Relaxed structures from a DFT study of these cases:
- the reaction Mo(CO)6 → Mo(CO)5* + CO at a full inhibitor layer of bis(dimethylamino)dimethylsilane (bound by SiMe2(NMe2)2 + H* → SiC4H12N* + C2H7N; 1.8 per nm²), less one molecule per cell, on amorphous Al2O3 with 7.2 OH per nm²
- Mo(CO)6 adsorbed on a full inhibitor layer of bis(dimethylamino)dimethylsilane (bound by SiMe2(NMe2)2 + H* → SiC4H12N* + C2H7N; 1.8 per nm²), less one molecule per cell, on amorphous Al2O3 with 7.2 OH per nm²
- the reaction [C4H12NSi]* + Mo(CO)6 → [C4H12NSi]Mo(CO)5* + CO at a full inhibitor layer of bis(dimethylamino)dimethylsilane (bound by SiMe2(NMe2)2 + H* → SiC4H12N* + C2H7N; 1.8 per nm²), less one molecule per cell, on amorphous Al2O3 with 7.2 OH per nm²
- the reaction [C4H12NSi]* + Mo(CO)6 → [C4H12NSi]Mo(CO)5* + CO at a full inhibitor layer of bis(dimethylamino)dimethylsilane (bound by SiMe2(NMe2)2 + H* → SiC4H12N* + C2H7N; 1.8 per nm²) on amorphous Al2O3 with 7.2 OH per nm²
- the reaction Mo(CO)6 → Mo(CO)5* + CO at a full inhibitor layer of bis(dimethylamino)dimethylsilane (bound by SiMe2(NMe2)2 + H* → SiC4H12N* + C2H7N; 1.8 per nm²) on amorphous Al2O3 with 7.2 OH per nm²
- Mo(CO)6 adsorbed on a full inhibitor layer of bis(dimethylamino)dimethylsilane (bound by SiMe2(NMe2)2 + H* → SiC4H12N* + C2H7N; 1.8 per nm²) on amorphous Al2O3 with 7.2 OH per nm²

They can include metastable forms and reference structures, such as a clean host or a free molecule. Learned potentials proposed many of the starting structures, and made any amorphous part.

A slab (Al36C14H36MoN2O67Si2), relaxed in r2SCAN+rVV10 with the first 52 atoms held:
158
Lattice="10.3634 0 0 -0.0736 10.699 0 0 0 32.5" pbc="T T F"
H 0.559 4.656 6
H 9.607 0.713 6.199
H 5.632 10.403 6.731
O 0.467 5.129 6.829
O 9.748 10.666 6.761
H 9.216 6.821 7.071
O 5.081 10.394 7.52
H 5.85 3.325 7.611
H 1.074 0.032 7.696
O 8.667 6.339 7.703
O 9.895 2.857 7.856
O 7.309 9.059 7.923
O 7.394 1.112 8.008
O 5.21 2.731 8.013
O 2.407 3.369 8.13
Al 9.449 4.684 8.081
Al 1.776 5.05 8.104
O 2.843 6.349 8.106
Al 8.641 10.293 8.097
O 1.708 0.529 8.281
Al 1.059 2.227 8.485
Al 5.694 1.061 8.626
O 7.882 4.029 8.639
O 9.609 8.793 8.656
Al 8.473 2.212 8.85
Al 5.698 9.097 8.78
Al 8.071 7.672 8.858
O 3.776 9.044 9.201
Al 3.864 3.176 9.336
O 0.419 4.942 9.326
O 9.387 0.712 9.424
Al 3.141 7.388 9.432
O 4.031 1.361 9.509
O 6.329 7.542 9.528
Al 2.936 10.63 9.5
O 5.972 10.427 9.972
Al 6.879 4.149 10.114
O 0.801 2.328 10.245
O 5.134 4.168 10.174
Al 10.305 8.272 10.16
O 1.593 7.613 10.329
O 9.011 7.104 10.36
O 7.605 2.534 10.503
O 2.728 4.054 10.619
Al 0.226 0.58 10.739
O 4.096 6.629 10.674
Al 0.954 4.024 10.781
O 1.936 10.629 10.955
O 7.274 5.504 11.122
Al 5.875 6.843 11.183
O 9.971 9.604 11.252
Al 4.009 4.947 11.604
Al 5.879 10.117 11.642
Al 8.891 5.933 11.701
O 10.057 4.548 11.953
Al 8.009 1.811 12.087
Al 1.993 7.266 12.084
O 9.739 1.326 12.213
O 6.367 8.452 12.203
O 4.384 10.536 12.506
O 6.883 0.544 12.581
O 2.475 5.644 12.568
O 5.236 5.97 12.615
O 0.277 7.421 12.666
Al 2.549 10.397 12.69
O 4.507 3.565 12.762
Al 10.099 9.121 12.895
O 2.727 8.537 13.07
O 7.62 3.112 13.174
O 2.31 1.424 13.333
O 8.619 5.925 13.509
O 0.872 10.231 13.538
Al 0.392 1.211 13.714
Al 3.494 2.588 13.832
Al 6.006 3.34 13.77
Al 9.685 4.366 13.81
Al 7.069 8.524 13.887
O 8.819 8.605 13.945
Al 5.357 0.238 14.042
O 0.317 2.922 14.327
Al 2.275 5.352 14.314
Al 5.133 6.154 14.317
O 5.073 1.915 14.496
O 0.555 5.517 14.544
Al 9.964 7.046 14.462
H 1.254 3.25 14.651
O 2.641 3.74 14.814
O 6.492 7.155 14.809
O 6.633 10.014 14.811
O 9.399 0.941 14.943
O 6.047 4.724 14.893
O 3.494 6.57 14.858
Al 2.842 8.328 14.941
O 3.906 9.963 14.916
Al 7.641 5.625 15.087
O 0.975 8.064 15.206
O 8.647 4.128 15.322
Al 8.053 10.67 15.697
Al 9.123 2.514 15.885
O 8.854 6.733 15.942
H 3.941 10.049 15.883
H 0.761 8.363 16.117
H 8.543 7.584 16.323
O 7.636 1.536 16.518
O 3.094 8.488 16.703
O 8.505 9.384 16.766
H 4.55 1.272 17.003
H 9.397 9.355 17.138
H 4.591 3.595 17.225
H 1.039 5.945 17.243
O 10.096 2.618 17.308
H 0.394 3.311 17.317
H 5.381 5.156 17.407
H 2.742 5.527 17.498
H 1.71 10.622 17.472
H 5.355 10.535 17.585
C 5.195 0.886 17.795
Si 6.783 1.847 17.939
C 5.23 4.18 17.885
C 1.902 6.102 17.898
Si 2.371 7.91 18.019
N 6.501 3.526 18.116
O 2.443 2.581 18.202
H 7.62 5.312 18.192
N 0.849 8.821 18.153
H 0.22 0.129 18.263
C 1.084 10.265 18.291
H 4.632 0.908 18.73
H 4.688 4.366 18.825
C 7.463 4.392 18.774
H 8.431 3.901 18.86
H 1.658 5.687 18.88
H 10.063 7.287 19.031
H 7.944 0.125 19.244
C -0.047 8.332 19.209
H 9.385 8.906 19.217
H 1.589 10.515 19.238
C 7.834 1.209 19.329
H 8.833 1.647 19.281
C 2.264 2.674 19.324
H 4.343 7.572 19.454
C 3.45 8.2 19.511
H 3.788 9.238 19.562
H 7.127 4.694 19.777
H 0.398 8.421 20.211
H 7.395 1.43 20.304
H 2.945 7.96 20.45
O 10.006 4.943 20.905
C 0.485 4.189 21.068
C 0.684 1.296 21.433
Mo 2.024 2.858 21.359
C 3.356 4.417 21.389
O 4.097 5.285 21.438
O 10.314 0.427 21.524
C 3.577 1.537 21.601
O 4.446 0.805 21.712
C 1.837 3.051 23.394
O 1.739 3.164 24.525

A slab (Al36C14H36MoN2O67Si2), relaxed in r2SCAN+rVV10 with the first 52 atoms held:
158
Lattice="10.3634 0 0 -0.0736 10.699 0 0 0 32.5" pbc="T T F"
H 0.559 4.656 6
H 9.607 0.713 6.199
H 5.632 10.403 6.731
O 0.467 5.129 6.829
O 9.748 10.666 6.761
H 9.216 6.821 7.071
O 5.081 10.394 7.52
H 5.85 3.325 7.611
H 1.074 0.032 7.696
O 8.667 6.339 7.703
O 9.895 2.857 7.856
O 7.309 9.059 7.923
O 7.394 1.112 8.008
O 5.21 2.731 8.013
O 2.407 3.369 8.13
Al 9.449 4.684 8.081
Al 1.776 5.05 8.104
O 2.843 6.349 8.106
Al 8.641 10.293 8.097
O 1.708 0.529 8.281
Al 1.059 2.227 8.485
Al 5.694 1.061 8.626
O 7.882 4.029 8.639
O 9.609 8.793 8.656
Al 8.473 2.212 8.85
Al 5.698 9.097 8.78
Al 8.071 7.672 8.858
O 3.776 9.044 9.201
Al 3.864 3.176 9.336
O 0.419 4.942 9.326
O 9.387 0.712 9.424
Al 3.141 7.388 9.432
O 4.031 1.361 9.509
O 6.329 7.542 9.528
Al 2.936 10.63 9.5
O 5.972 10.427 9.972
Al 6.879 4.149 10.114
O 0.801 2.328 10.245
O 5.134 4.168 10.174
Al 10.305 8.272 10.16
O 1.593 7.613 10.329
O 9.011 7.104 10.36
O 7.605 2.534 10.503
O 2.728 4.054 10.619
Al 0.226 0.58 10.739
O 4.096 6.629 10.674
Al 0.954 4.024 10.781
O 1.936 10.629 10.955
O 7.274 5.504 11.122
Al 5.875 6.843 11.183
O 9.971 9.604 11.252
Al 4.009 4.947 11.604
Al 5.88 10.117 11.642
Al 8.892 5.933 11.701
O 10.057 4.547 11.953
Al 8.01 1.81 12.087
Al 1.993 7.265 12.084
O 9.74 1.326 12.213
O 6.367 8.452 12.202
O 4.384 10.535 12.505
O 6.884 0.544 12.58
O 2.474 5.644 12.567
O 5.236 5.969 12.615
O 0.276 7.421 12.667
Al 2.549 10.397 12.69
O 4.508 3.564 12.761
Al 10.099 9.121 12.895
O 2.727 8.537 13.07
O 7.622 3.112 13.174
O 2.31 1.424 13.333
O 8.619 5.925 13.51
O 0.871 10.231 13.539
Al 0.392 1.211 13.715
Al 3.494 2.588 13.831
Al 6.006 3.339 13.769
Al 9.684 4.364 13.81
Al 7.069 8.522 13.886
O 8.818 8.605 13.945
Al 5.355 0.237 14.042
O 0.317 2.922 14.327
Al 2.274 5.351 14.314
Al 5.133 6.152 14.317
O 5.073 1.915 14.495
O 0.554 5.516 14.544
Al 9.964 7.045 14.462
H 1.253 3.249 14.651
O 2.643 3.74 14.813
O 6.491 7.153 14.808
O 6.631 10.012 14.809
O 9.398 0.941 14.945
O 6.047 4.723 14.892
O 3.494 6.569 14.857
Al 2.842 8.327 14.941
O 3.902 9.965 14.915
Al 7.641 5.625 15.087
O 0.976 8.063 15.207
O 8.646 4.128 15.324
Al 8.052 10.668 15.695
Al 9.117 2.513 15.889
O 8.853 6.732 15.943
H 3.936 10.053 15.882
H 0.762 8.361 16.119
H 8.543 7.584 16.323
O 7.629 1.532 16.516
O 3.099 8.485 16.702
O 8.504 9.383 16.766
H 4.541 1.282 16.999
H 9.394 9.358 17.139
H 4.611 3.606 17.221
H 1.047 5.942 17.231
O 10.086 2.617 17.314
H 0.366 3.327 17.333
H 5.422 5.157 17.408
H 2.746 5.519 17.501
H 1.721 10.616 17.472
H 5.34 10.534 17.562
C 5.185 0.883 17.785
Si 6.778 1.833 17.941
C 5.25 4.184 17.888
C 1.905 6.098 17.893
Si 2.376 7.904 18.017
N 6.506 3.511 18.141
O 2.446 2.589 18.187
H 7.678 5.265 18.218
N 0.856 8.818 18.152
H 0.232 0.128 18.263
C 1.094 10.261 18.291
H 4.623 0.894 18.721
H 4.698 4.381 18.819
C 7.47 4.364 18.814
H 8.418 3.845 18.948
H 1.651 5.685 18.874
H 10.059 7.288 19.022
H 7.911 0.085 19.235
C -0.042 8.33 19.207
H 9.396 8.912 19.221
H 1.6 10.509 19.238
C 7.824 1.172 19.323
H 8.832 1.589 19.27
C 2.268 2.681 19.309
H 4.35 7.56 19.446
C 3.457 8.189 19.508
H 3.795 9.226 19.564
H 7.104 4.697 19.795
H 0.406 8.408 20.209
H 7.396 1.399 20.302
H 2.954 7.944 20.447
O 10.03 4.954 20.917
C 0.505 4.195 21.071
Mo 2.039 2.854 21.346
C 0.687 1.304 21.414
C 3.376 4.411 21.383
O 4.115 5.28 21.439
O 10.31 0.441 21.506
C 3.578 1.513 21.568
O 4.435 0.766 21.669
C 1.86 3.024 23.384
O 1.771 3.116 24.519

A slab (Al36C14H36MoN2O67Si2), relaxed in r2SCAN+rVV10 with the first 52 atoms held:
158
Lattice="10.3634 0 0 -0.0736 10.699 0 0 0 32.5" pbc="T T F"
H 0.559 4.656 6
H 9.607 0.713 6.199
H 5.632 10.403 6.731
O 0.467 5.129 6.829
O 9.748 10.666 6.761
H 9.216 6.821 7.071
O 5.081 10.394 7.52
H 5.85 3.325 7.611
H 1.074 0.032 7.696
O 8.667 6.339 7.703
O 9.895 2.857 7.856
O 7.309 9.059 7.923
O 7.394 1.112 8.008
O 5.21 2.731 8.013
O 2.407 3.369 8.13
Al 9.449 4.684 8.081
Al 1.776 5.05 8.104
O 2.843 6.349 8.106
Al 8.641 10.293 8.097
O 1.708 0.529 8.281
Al 1.059 2.227 8.485
Al 5.694 1.061 8.626
O 7.882 4.029 8.639
O 9.609 8.793 8.656
Al 8.473 2.212 8.85
Al 5.698 9.097 8.78
Al 8.071 7.672 8.858
O 3.776 9.044 9.201
Al 3.864 3.176 9.336
O 0.419 4.942 9.326
O 9.387 0.712 9.424
Al 3.141 7.388 9.432
O 4.031 1.361 9.509
O 6.329 7.542 9.528
Al 2.936 10.63 9.5
O 5.972 10.427 9.972
Al 6.879 4.149 10.114
O 0.801 2.328 10.245
O 5.134 4.168 10.174
Al 10.305 8.272 10.16
O 1.593 7.613 10.329
O 9.011 7.104 10.36
O 7.605 2.534 10.503
O 2.728 4.054 10.619
Al 0.226 0.58 10.739
O 4.096 6.629 10.674
Al 0.954 4.024 10.781
O 1.936 10.629 10.955
O 7.274 5.504 11.122
Al 5.875 6.843 11.183
O 9.971 9.604 11.252
Al 4.009 4.947 11.604
Al 5.88 10.117 11.641
Al 8.892 5.933 11.702
O 10.057 4.547 11.953
Al 8.01 1.811 12.087
Al 1.993 7.266 12.084
O 9.739 1.324 12.214
O 6.368 8.451 12.202
O 4.385 10.536 12.502
O 6.883 0.545 12.58
O 2.474 5.644 12.568
O 5.236 5.969 12.615
O 0.277 7.421 12.668
Al 2.549 10.398 12.691
O 4.509 3.564 12.758
Al 10.099 9.121 12.896
O 2.726 8.538 13.069
O 7.624 3.114 13.174
O 2.311 1.424 13.333
O 8.619 5.923 13.511
O 0.87 10.232 13.541
Al 0.391 1.212 13.717
Al 3.495 2.589 13.83
Al 6.007 3.341 13.766
Al 9.683 4.362 13.812
Al 7.069 8.522 13.885
O 8.818 8.604 13.945
Al 5.357 0.239 14.038
O 0.321 2.923 14.323
Al 2.274 5.352 14.314
Al 5.132 6.152 14.317
O 5.076 1.916 14.493
O 0.554 5.515 14.545
Al 9.965 7.045 14.464
H 1.254 3.25 14.649
O 2.648 3.742 14.814
O 6.491 7.153 14.808
O 6.63 10.012 14.808
O 9.395 0.946 14.948
O 6.048 4.722 14.891
O 3.494 6.571 14.857
Al 2.844 8.33 14.939
O 3.9 9.972 14.909
Al 7.641 5.626 15.086
O 0.977 8.063 15.209
O 8.644 4.126 15.327
Al 8.05 10.666 15.695
Al 9.107 2.512 15.9
O 8.853 6.732 15.944
H 3.93 10.064 15.876
H 0.764 8.363 16.12
H 8.543 7.584 16.323
O 7.624 1.525 16.522
O 3.107 8.493 16.698
O 8.506 9.38 16.763
H 4.543 1.31 16.989
H 9.396 9.356 17.137
H 4.682 3.644 17.222
H 1.059 5.954 17.245
O 10.078 2.611 17.324
H 0.344 3.334 17.357
H 5.544 5.164 17.43
H 1.715 10.631 17.422
H 2.76 5.541 17.516
H 5.311 10.54 17.543
C 5.171 0.891 17.777
C 5.32 4.201 17.908
C 1.917 6.118 17.906
Si 6.781 1.808 17.959
Si 2.384 7.925 18.018
N 0.865 8.841 18.145
H 0.238 0.151 18.232
O 2.459 2.656 18.177
N 6.54 3.482 18.209
H 7.809 5.17 18.306
C 1.102 10.287 18.256
H 4.6 0.901 18.707
H 4.745 4.425 18.818
C 7.509 4.303 18.914
H 1.666 5.708 18.889
H 8.413 3.735 19.126
H 10.082 7.324 19.056
H 7.865 0.002 19.204
C -0.024 8.371 19.216
H 9.411 8.948 19.224
H 1.62 10.553 19.191
C 7.813 1.088 19.322
H 8.833 1.475 19.278
C 2.307 2.745 19.303
H 4.365 7.606 19.445
C 3.463 8.222 19.508
H 3.787 9.264 19.565
H 7.101 4.686 19.859
H 0.43 8.473 20.213
H 7.394 1.303 20.307
H 2.964 7.97 20.447
O 10.1 5.024 20.967
C 0.575 4.26 21.103
Mo 2.108 2.912 21.345
C 0.758 1.358 21.411
C 3.444 4.468 21.375
O 4.185 5.336 21.433
O 0.017 0.496 21.502
C 3.659 1.581 21.546
O 4.526 0.843 21.639
C 1.949 3.072 23.385
O 1.869 3.163 24.52

A slab (Al36C8H36N2O61Si2), relaxed in r2SCAN+rVV10 with the first 52 atoms held:
145
Lattice="10.3634 0 0 -0.0736 10.699 0 0 0 27.5" pbc="T T F"
H 0.559 4.656 6
H 9.607 0.713 6.199
H 5.632 10.403 6.731
O 0.467 5.129 6.829
O 9.748 10.666 6.761
H 9.216 6.821 7.071
O 5.081 10.394 7.52
H 5.85 3.325 7.611
H 1.074 0.032 7.696
O 8.667 6.339 7.703
O 9.895 2.857 7.856
O 7.309 9.059 7.923
O 7.394 1.112 8.008
O 5.21 2.731 8.013
O 2.407 3.369 8.13
Al 9.449 4.684 8.081
Al 1.776 5.05 8.104
O 2.843 6.349 8.106
Al 8.641 10.293 8.097
O 1.708 0.529 8.281
Al 1.059 2.227 8.485
Al 5.694 1.061 8.626
O 7.882 4.029 8.639
O 9.609 8.793 8.656
Al 8.473 2.212 8.85
Al 5.698 9.097 8.78
Al 8.071 7.672 8.858
O 3.776 9.044 9.201
Al 3.864 3.176 9.336
O 0.419 4.942 9.326
O 9.387 0.712 9.424
Al 3.141 7.388 9.432
O 4.031 1.361 9.509
O 6.329 7.542 9.528
Al 2.936 10.63 9.5
O 5.972 10.427 9.972
Al 6.879 4.149 10.114
O 0.801 2.328 10.245
O 5.134 4.168 10.174
Al 10.305 8.272 10.16
O 1.593 7.613 10.329
O 9.011 7.104 10.36
O 7.605 2.534 10.503
O 2.728 4.054 10.619
Al 0.226 0.58 10.739
O 4.096 6.629 10.674
Al 0.954 4.024 10.781
O 1.936 10.629 10.955
O 7.274 5.504 11.122
Al 5.875 6.843 11.183
O 9.971 9.604 11.252
Al 4.009 4.947 11.604
Al 5.88 10.117 11.641
Al 8.892 5.934 11.702
O 10.056 4.546 11.952
Al 8.009 1.812 12.088
Al 1.991 7.263 12.083
O 9.738 1.325 12.214
O 6.366 8.453 12.205
O 4.384 10.534 12.505
O 6.881 0.548 12.581
O 2.476 5.643 12.569
O 5.236 5.97 12.617
O 0.272 7.415 12.66
Al 2.549 10.395 12.689
O 4.51 3.565 12.763
Al 10.1 9.117 12.894
O 2.724 8.536 13.069
O 7.624 3.115 13.178
O 2.311 1.422 13.334
O 8.615 5.919 13.512
O 0.872 10.229 13.535
Al 0.393 1.208 13.713
Al 3.495 2.588 13.829
Al 6.008 3.341 13.774
Al 9.68 4.361 13.809
Al 7.068 8.524 13.889
O 8.817 8.599 13.94
Al 5.359 0.236 14.039
O 0.317 2.921 14.322
Al 2.273 5.351 14.315
Al 5.133 6.155 14.319
O 5.074 1.914 14.495
O 0.552 5.514 14.539
Al 9.959 7.041 14.457
H 1.252 3.249 14.648
O 2.642 3.739 14.813
O 6.491 7.154 14.812
O 6.637 10.018 14.811
O 9.404 0.939 14.946
O 6.046 4.724 14.899
O 3.492 6.572 14.86
Al 2.836 8.328 14.941
O 3.911 9.953 14.915
Al 7.641 5.621 15.093
O 0.966 8.064 15.194
O 8.652 4.124 15.334
Al 8.055 10.676 15.701
Al 9.152 2.513 15.893
O 8.854 6.733 15.942
H 3.943 10.042 15.882
H 0.746 8.379 16.097
H 8.542 7.587 16.317
O 7.647 1.543 16.527
O 3.061 8.498 16.706
O 8.504 9.382 16.761
H 4.56 1.26 16.913
H 9.397 9.351 17.13
H 0.978 5.97 17.208
O 10.164 2.584 17.29
H 0.417 3.314 17.369
H 4.443 3.495 17.377
H 5.202 5.08 17.389
H 2.678 5.535 17.447
H 5.291 10.534 17.614
H 1.732 10.634 17.578
C 5.153 0.901 17.756
Si 6.747 1.847 17.92
C 5.124 4.132 17.939
C 1.844 6.107 17.864
H 7.51 5.334 18.034
Si 2.329 7.908 18.013
N 6.429 3.521 18.083
H 0.18 0.136 18.225
N 0.815 8.828 18.164
C 1.036 10.272 18.337
C 7.411 4.427 18.649
H 4.545 0.994 18.66
H 8.396 3.959 18.691
H 1.603 5.67 18.837
H 4.668 4.358 18.915
H 10.024 7.274 19
H 7.891 0.128 19.237
C 10.265 8.32 19.194
H 9.329 8.885 19.186
C 7.776 1.211 19.33
H 8.774 1.652 19.312
H 1.447 10.514 19.328
H 4.315 7.539 19.412
C 3.42 8.16 19.503
H 3.75 9.198 19.583
H 7.13 4.754 19.661
H 0.326 8.403 20.206
H 7.312 1.425 20.295
H 2.924 7.887 20.437

A slab (Al36C8H36N2O61Si2), relaxed in r2SCAN+rVV10 with the first 52 atoms held:
145
Lattice="10.3634 0 0 -0.0736 10.699 0 0 0 27.5" pbc="T T F"
H 0.559 4.656 6
H 9.607 0.713 6.199
H 5.632 10.403 6.731
O 0.467 5.129 6.829
O 9.748 10.666 6.761
H 9.216 6.821 7.071
O 5.081 10.394 7.52
H 5.85 3.325 7.611
H 1.074 0.032 7.696
O 8.667 6.339 7.703
O 9.895 2.857 7.856
O 7.309 9.059 7.923
O 7.394 1.112 8.008
O 5.21 2.731 8.013
O 2.407 3.369 8.13
Al 9.449 4.684 8.081
Al 1.776 5.05 8.104
O 2.843 6.349 8.106
Al 8.641 10.293 8.097
O 1.708 0.529 8.281
Al 1.059 2.227 8.485
Al 5.694 1.061 8.626
O 7.882 4.029 8.639
O 9.609 8.793 8.656
Al 8.473 2.212 8.85
Al 5.698 9.097 8.78
Al 8.071 7.672 8.858
O 3.776 9.044 9.201
Al 3.864 3.176 9.336
O 0.419 4.942 9.326
O 9.387 0.712 9.424
Al 3.141 7.388 9.432
O 4.031 1.361 9.509
O 6.329 7.542 9.528
Al 2.936 10.63 9.5
O 5.972 10.427 9.972
Al 6.879 4.149 10.114
O 0.801 2.328 10.245
O 5.134 4.168 10.174
Al 10.305 8.272 10.16
O 1.593 7.613 10.329
O 9.011 7.104 10.36
O 7.605 2.534 10.503
O 2.728 4.054 10.619
Al 0.226 0.58 10.739
O 4.096 6.629 10.674
Al 0.954 4.024 10.781
O 1.936 10.629 10.955
O 7.274 5.504 11.122
Al 5.875 6.843 11.183
O 9.971 9.604 11.252
Al 4.009 4.947 11.604
Al 5.892 10.117 11.638
Al 8.891 5.933 11.704
O 10.053 4.548 11.953
Al 8.014 1.818 12.087
Al 1.983 7.265 12.084
O 9.742 1.328 12.205
O 6.38 8.449 12.195
O 4.392 10.53 12.489
O 6.887 0.554 12.575
O 2.473 5.647 12.57
O 5.236 5.971 12.62
O 0.261 7.422 12.671
Al 2.558 10.398 12.692
O 4.513 3.572 12.76
Al 10.095 9.126 12.901
O 2.726 8.532 13.063
O 7.63 3.129 13.172
O 2.313 1.431 13.317
O 8.612 5.921 13.521
O 0.879 10.231 13.535
Al 0.4 1.212 13.7
Al 3.495 2.594 13.825
Al 6.011 3.349 13.769
Al 9.667 4.351 13.814
Al 7.064 8.514 13.88
Al 5.355 0.244 14.026
O 8.817 8.639 13.981
O 0.316 2.918 14.314
Al 2.268 5.354 14.316
Al 5.131 6.149 14.323
O 5.081 1.92 14.481
O 0.547 5.505 14.542
Al 9.96 7.033 14.47
H 1.244 3.248 14.646
O 2.645 3.744 14.809
O 6.493 7.148 14.802
O 6.617 10.005 14.789
O 9.386 0.931 14.903
O 6.041 4.718 14.919
O 3.492 6.577 14.867
Al 2.838 8.34 14.932
O 3.855 10.011 14.876
Al 7.641 5.622 15.108
O 0.98 8.052 15.188
O 8.637 4.102 15.347
Al 8.085 10.607 15.654
H 3.815 10.166 15.833
Al 9.144 2.478 15.894
O 8.857 6.728 15.947
H 0.794 8.37 16.081
H 8.587 7.58 16.36
O 7.684 1.448 16.561
O 3.026 8.56 16.688
O 8.552 9.347 16.764
H 4.651 1.634 16.908
O 10.204 2.535 17.25
H 5.168 6.164 17.306
H 0.41 3.296 17.365
H 2.367 5.512 17.425
H 4.902 10.673 17.483
H 5.829 7.783 17.593
C 5.07 1.038 17.722
H 8.306 9.601 17.667
H 6.528 3.954 17.873
Si 6.838 1.52 18.008
C 5.127 7.033 17.97
Si 3.38 7.709 18.015
H 1.148 6.582 18.125
C 2.193 6.266 18.2
H 2.029 10.185 18.328
H 4.462 1.21 18.614
C 7.003 3.277 18.589
H 8.053 3.564 18.685
H 9.464 1.218 18.934
H 5.482 6.698 18.947
N 7.546 0.339 19.062
H 2.316 5.768 19.166
N 3.263 8.824 19.343
C 2.223 9.835 19.342
H 5.696 9.98 19.51
C 8.866 0.619 19.625
H 6.516 3.423 19.556
H 1.275 9.466 19.767
H 9.326 10.38 19.815
H 2.603 0 19.945
C 6.662 10.219 19.954
H 7.177 9.272 20.159
H 8.794 1.156 20.582
H 4.339 7.603 20.671
C 3.564 8.371 20.685
H 6.562 0.011 20.923
H 2.683 7.952 21.198
H 3.933 9.202 21.3

A slab (Al36C14H36MoN2O67Si2), relaxed in r2SCAN+rVV10 with the first 52 atoms held:
158
Lattice="10.3634 0 0 -0.0736 10.699 0 0 0 32.5" pbc="T T F"
H 0.559 4.656 6
H 9.607 0.713 6.199
H 5.632 10.403 6.731
O 0.467 5.129 6.829
O 9.748 10.666 6.761
H 9.216 6.821 7.071
O 5.081 10.394 7.52
H 5.85 3.325 7.611
H 1.074 0.032 7.696
O 8.667 6.339 7.703
O 9.895 2.857 7.856
O 7.309 9.059 7.923
O 7.394 1.112 8.008
O 5.21 2.731 8.013
O 2.407 3.369 8.13
Al 9.449 4.684 8.081
Al 1.776 5.05 8.104
O 2.843 6.349 8.106
Al 8.641 10.293 8.097
O 1.708 0.529 8.281
Al 1.059 2.227 8.485
Al 5.694 1.061 8.626
O 7.882 4.029 8.639
O 9.609 8.793 8.656
Al 8.473 2.212 8.85
Al 5.698 9.097 8.78
Al 8.071 7.672 8.858
O 3.776 9.044 9.201
Al 3.864 3.176 9.336
O 0.419 4.942 9.326
O 9.387 0.712 9.424
Al 3.141 7.388 9.432
O 4.031 1.361 9.509
O 6.329 7.542 9.528
Al 2.936 10.63 9.5
O 5.972 10.427 9.972
Al 6.879 4.149 10.114
O 0.801 2.328 10.245
O 5.134 4.168 10.174
Al 10.305 8.272 10.16
O 1.593 7.613 10.329
O 9.011 7.104 10.36
O 7.605 2.534 10.503
O 2.728 4.054 10.619
Al 0.226 0.58 10.739
O 4.096 6.629 10.674
Al 0.954 4.024 10.781
O 1.936 10.629 10.955
O 7.274 5.504 11.122
Al 5.875 6.843 11.183
O 9.971 9.604 11.252
Al 4.009 4.947 11.604
Al 5.881 10.118 11.64
Al 8.894 5.935 11.703
O 10.05 4.539 11.953
Al 8.017 1.811 12.086
Al 1.99 7.266 12.083
O 9.744 1.324 12.231
O 6.378 8.457 12.206
O 4.391 10.54 12.504
O 6.887 0.547 12.576
O 2.47 5.644 12.563
O 5.236 5.97 12.614
O 0.264 7.408 12.655
Al 2.554 10.395 12.682
O 4.507 3.567 12.759
Al 10.105 9.115 12.896
O 2.725 8.538 13.062
O 7.632 3.116 13.179
O 2.313 1.428 13.306
O 8.61 5.917 13.514
O 0.876 10.227 13.525
Al 0.416 1.204 13.733
Al 3.496 2.581 13.824
Al 6.007 3.348 13.758
Al 9.664 4.347 13.806
Al 7.081 8.535 13.89
Al 5.387 0.232 14.037
O 8.833 8.608 13.971
Al 2.267 5.35 14.308
Al 5.13 6.166 14.314
O 0.307 2.915 14.358
O 5.086 1.913 14.478
O 0.543 5.499 14.535
Al 9.96 7.03 14.459
H 1.254 3.254 14.663
O 2.63 3.733 14.801
O 3.488 6.571 14.849
O 6.495 7.162 14.8
O 6.688 10.039 14.815
O 6.038 4.728 14.891
Al 2.851 8.333 14.949
O 3.995 9.886 14.904
O 9.435 0.94 15.006
Al 7.63 5.635 15.094
O 0.979 8.051 15.163
O 8.623 4.117 15.336
Al 8.097 10.642 15.754
Al 9.135 2.518 15.906
O 8.858 6.719 15.947
H 3.99 10.012 15.869
H 0.804 8.393 16.049
O 1.933 0.494 16.12
H 8.586 7.575 16.35
O 7.753 1.482 16.663
O 2.988 8.511 16.723
H 4.653 1.359 16.774
O 8.547 9.326 16.795
H 1.95 5.477 17.054
H 4.861 5.921 17.066
C 1.699 0.933 17.158
H 6.162 4.033 17.195
O 10.109 2.958 17.319
H 10.277 3.907 17.322
H 5.347 10.543 17.307
C 5.183 0.875 17.595
H 0.809 6.676 17.647
H 5.629 7.42 17.612
H 8.745 9.475 17.723
C 1.774 6.205 17.851
C 4.86 6.678 17.852
Si 6.747 1.797 17.995
Si 3.168 7.471 17.961
C 6.687 3.643 18.067
H 7.703 4.047 18.076
O 3.709 3.723 18.219
C 2.715 3.176 18.391
H 4.52 0.811 18.457
Mo 1.149 1.949 18.797
H 1.673 5.65 18.788
H 5.145 6.172 18.775
H 6.171 3.999 18.957
C 8.833 6.193 19.191
H 6.607 9.907 19.174
C 10.286 0.391 19.253
O 8.362 7.214 19.267
N 7.331 1.189 19.486
H 0.953 8.207 19.526
N 3.054 8.199 19.525
O 9.711 10.083 19.502
H 5.118 8.273 19.925
C 2.428 1.115 20.023
C 6.788 10.607 19.992
H 8.148 3.005 20.164
C 1.786 8.205 20.227
C 0.541 3.213 20.313
C 4.167 8.215 20.453
H 5.93 0.01 20.564
C 7.783 2.058 20.558
H 7.542 10.157 20.643
O 3.211 0.682 20.754
H 1.673 7.326 20.884
H 1.692 9.097 20.854
H 8.603 1.59 21.114
H 4.189 7.316 21.092
H 4.098 9.085 21.113
O 0.284 3.931 21.166
H 6.978 2.27 21.275
